Relaxed structures from a DFT study of these cases:
- an O vacancy with added 2 F near the interface of amorphous HfO2 on amorphous In3GaZn2O8
- an O vacancy near the interface of amorphous HfO2 on amorphous In3GaZn2O8

They can include metastable forms and reference structures, such as a clean host or a free molecule. Learned potentials proposed many of the starting structures, and made any amorphous part.

A periodic cell (F2Ga10Hf40In30O159Zn20), relaxed in HSE06:
261
Lattice="11 0 0 0 11 0 0 0 26.6804" pbc="T T T"
O 4.342 5.797 0.329
In 1.716 9.253 0.265
O 5.045 0.045 0.538
O 3.473 8.296 0.725
Ga 0.831 4.084 0.762
O 10.514 5.407 0.936
In 9.643 1.829 0.953
Zn 5.059 1.899 1.112
O 0.406 7.797 1.127
O 7.034 5.318 1.431
Zn 6.9 7.404 1.423
O 7.433 9.679 1.471
O 8.854 7.361 1.572
In 9.607 9.401 1.798
In 1.904 0.953 1.926
O 0.598 2.596 1.92
O 0.691 10.226 1.901
O 1.94 5.07 1.981
In 4.851 9.523 1.953
In 3.659 6.537 2.11
Zn 7.211 0.426 2.287
O 3.555 2.168 2.441
Zn 5.93 4.138 2.425
In 8.894 5.283 2.364
Ga 0.728 6.465 2.406
O 9.233 0.421 2.483
O 6.439 2.292 2.522
O 9.171 3.221 2.784
O 5.379 7.634 2.768
O 3.108 10.419 2.917
Zn 3.019 3.831 3.29
O 2.113 7.367 3.271
O 4.608 5.042 3.445
O 5.764 10.708 3.543
O 10.49 5.987 3.671
In 1.521 9.261 3.679
Zn 4.208 0.852 3.839
O 10.242 9.101 3.898
Zn 7.759 2.448 3.975
In -0.001 3.358 4.006
O 0.646 1.292 4.319
O 7.892 5.625 4.26
In 9.927 0.126 4.517
In 5.76 6.566 4.668
In 9.229 7.389 4.698
O 1.839 4.002 4.778
O 7.988 0.669 4.939
O 7.268 8.085 4.889
In 6.61 9.925 5.31
O 3.458 1.329 5.497
O 9.797 3.679 5.65
O 7.063 3.089 5.697
O 3.816 6.895 5.672
O 1.829 9.303 5.729
Ga 8.081 4.653 5.873
In 2.586 5.262 6.245
In 1.516 1.1 6.251
O 4.715 9.711 6.301
O 6.31 5.505 6.373
O 10.623 0.011 6.524
Ga 3.334 8.466 6.493
O 9.887 7.894 6.598
Ga 4.247 0.41 6.894
In 7.6 1.388 6.937
Zn 5.5 3.582 6.889
Zn 0.302 9.159 6.952
O 7.407 10.326 7.207
O 5.557 1.56 7.415
O 3.825 4.25 7.505
O 8.815 5.299 7.474
O 0.991 5.518 7.508
In 10.564 3.942 7.652
O 2.734 0.283 7.899
O 0.827 2.22 7.917
Ga 9.108 7.034 7.982
O 9.05 2.26 8.058
Zn 6.341 6.021 8.199
O 2.819 8.096 8.226
In 10.293 0.562 8.565
O 6.329 4.04 8.838
O 7.502 7.515 8.785
O 0.521 9.776 8.825
Zn 1.49 6.711 8.981
In 7.021 9.628 9.101
Zn 5.411 1.272 9.434
Zn 2.099 1.897 9.37
O 10.304 7.029 9.417
In 2.7 9.781 9.504
In 4.283 4.415 9.561
O 4.984 10.347 9.591
O 7.287 1.137 9.729
In 8.006 3.257 9.736
O 9.057 9.948 9.738
O 10.016 4.123 9.759
O 5.216 6.367 9.837
O 3.966 2.407 9.884
O 2.621 5.598 10.234
Ga 10.605 8.856 10.209
O 10.393 1.134 10.537
O 2.284 0.399 10.737
Ga 9.795 5.737 10.713
O 1.347 8.003 10.663
In 6.888 6.981 11.053
In 3.711 7.135 11.143
O 6.622 9.007 11.14
O 1.615 2.904 11.178
O 8.02 5.283 11.163
In 8.515 0.503 11.28
F 9.06 7.637 11.447
O 3.558 9.11 11.544
Ga 5.161 10.077 11.589
In 10.589 2.935 11.656
O 8.478 2.672 11.757
Zn 0.749 0.316 11.871
In 3.536 1.873 11.92
O 10.755 9.595 12.035
O 4.023 4.024 12.095
In 2.003 4.728 12.09
O 10.831 5.14 12.123
O 5.404 0.864 12.208
O 5.327 6.712 12.551
In 1.315 8.272 12.761
Zn 8.012 4.177 12.919
O 7.96 10.64 13.017
O 2.583 6.554 13.118
O 10.809 1.402 13.197
Ga 4.921 5.056 13.286
In 9.126 8.823 13.286
O 2.623 0.974 13.562
O 10.7 7.36 13.711
O 5.206 9.835 13.666
O 6.36 4.091 13.823
O 1.211 3.9 13.913
O 7.685 7.514 13.915
Zn 5.871 8.025 13.992
Hf 6.352 0.452 14.2
Zn 3.372 10.342 14.344
O 9.18 4.531 14.414
Hf 10.951 5.52 14.358
O 2.21 8.75 14.623
Hf 1.189 1.994 14.708
Zn 9.849 0.555 14.864
O 4.275 5.299 15.012
O 5.199 1.947 15.131
F 9.57 9.509 15.157
O 8.026 0.768 15.323
Hf 3.118 7.005 15.349
O 0.678 0.072 15.499
Zn 8.251 6.728 15.546
O 10.472 2.454 15.687
O 4.887 7.98 15.676
Hf 5.79 3.932 15.814
O 1.472 5.903 15.791
O 2.49 2.361 16.23
O 9.99 5.956 16.217
O 5.926 10.774 16.18
O 3.201 10.648 16.316
Hf 9.262 3.858 16.445
O 6.893 5.513 16.397
O 7.431 2.914 16.514
Hf 1.404 9.731 16.728
Hf 4.332 1.211 16.854
O 7.636 7.967 17.041
O 2.487 7.814 17.242
Hf 5.807 8.955 17.203
Hf 7.759 0.974 17.293
O 4.602 3.445 17.372
O 10.834 8.292 17.43
O 0.16 4.15 17.596
Hf 0.641 6.405 17.619
O 9.458 10.751 17.653
Hf 2.053 3.335 17.899
O 9.254 2.137 18.231
O 8.668 4.725 18.212
O 5.93 1.298 18.322
Hf 9.054 8.853 18.299
Hf 7.096 6.055 18.352
O 5.325 7.42 18.454
O 7.219 10.051 18.525
O 1.309 10.685 18.503
O 4.506 9.918 18.551
O 3.367 1.894 18.687
O 2.19 5.206 18.71
O 0.909 2.167 19.116
Hf 10.487 0.613 19.22
O 6.007 4.825 19.333
Hf 10.069 3.722 19.427
Hf 3.663 8.174 19.443
Hf 5.244 3.025 19.451
O 10.71 5.915 19.51
O 8.372 7.244 19.485
O 1.554 7.765 19.788
O 10.031 9.536 19.97
Hf 5.905 10.726 20.032
Hf 2.502 0.708 20.107
O 6.833 2.454 20.512
Hf 1.548 5.815 20.631
O 4.522 1.061 20.74
O 9.834 1.983 20.693
O 8.724 4.538 20.729
O 3.657 6.564 20.667
O 2.728 9.761 20.78
O 5.073 9.049 20.927
O 0.634 0.231 21.006
O 0.496 4.023 21.037
Hf 9.314 6.382 21.123
O 4.314 3.711 21.162
Hf 0.712 9.115 21.186
O 7.315 10.658 21.403
O 2.306 1.958 21.733
O 0.114 7.013 21.883
Hf 7.5 3.507 21.988
Hf 0.318 2.182 22.074
O 8.046 7.628 22.101
Hf 4.403 5.511 22.249
O 6.421 5.226 22.399
O 2.265 5.661 22.538
Hf 3.899 9.172 22.617
Hf 4.161 2.171 22.661
Hf 8.213 9.539 22.67
O 1.962 8.591 22.835
O 10.227 9.428 22.794
O 4.212 0.065 23.138
O 8.874 5.385 23.079
O 6.205 2.381 23.262
O 8.904 2.635 23.273
O 4.792 7.397 23.285
O 4.042 4.066 23.65
O 0.603 0.7 23.724
O 0.428 3.272 23.823
Hf 7.284 6.597 23.802
Hf 1.353 6.888 23.818
O 7.295 8.655 24.275
O 8.624 10.926 24.256
O 3.215 1.85 24.578
Hf 9.721 4.237 24.552
Hf 7.546 1.717 24.668
Hf 10.524 10.268 24.685
O 6.145 0.212 24.95
O 10.945 5.931 24.918
O 3.752 9.229 24.861
O 5.769 5.829 25.006
O 2.815 6.328 25.048
O 0.593 8.526 25.246
Hf 4.136 0.144 25.276
Hf 1.172 1.925 25.258
O 8.04 3.521 25.48
O 8.43 6.252 25.489
Hf 3.847 4.359 25.614
Hf 4.497 7.413 25.588
Hf 7.309 9.909 26.077
O 10.854 0.592 26.192
O 10.595 3.143 26.215
O 9.309 9.165 26.222
O 2.163 3.531 26.29
Zn 6.769 4.705 26.304
O 5.266 3.22 26.427
Hf 10.036 7.126 26.367
O 2.38 0.308 26.514
O 7.958 0.98 26.633
O 6.042 8.33 26.566
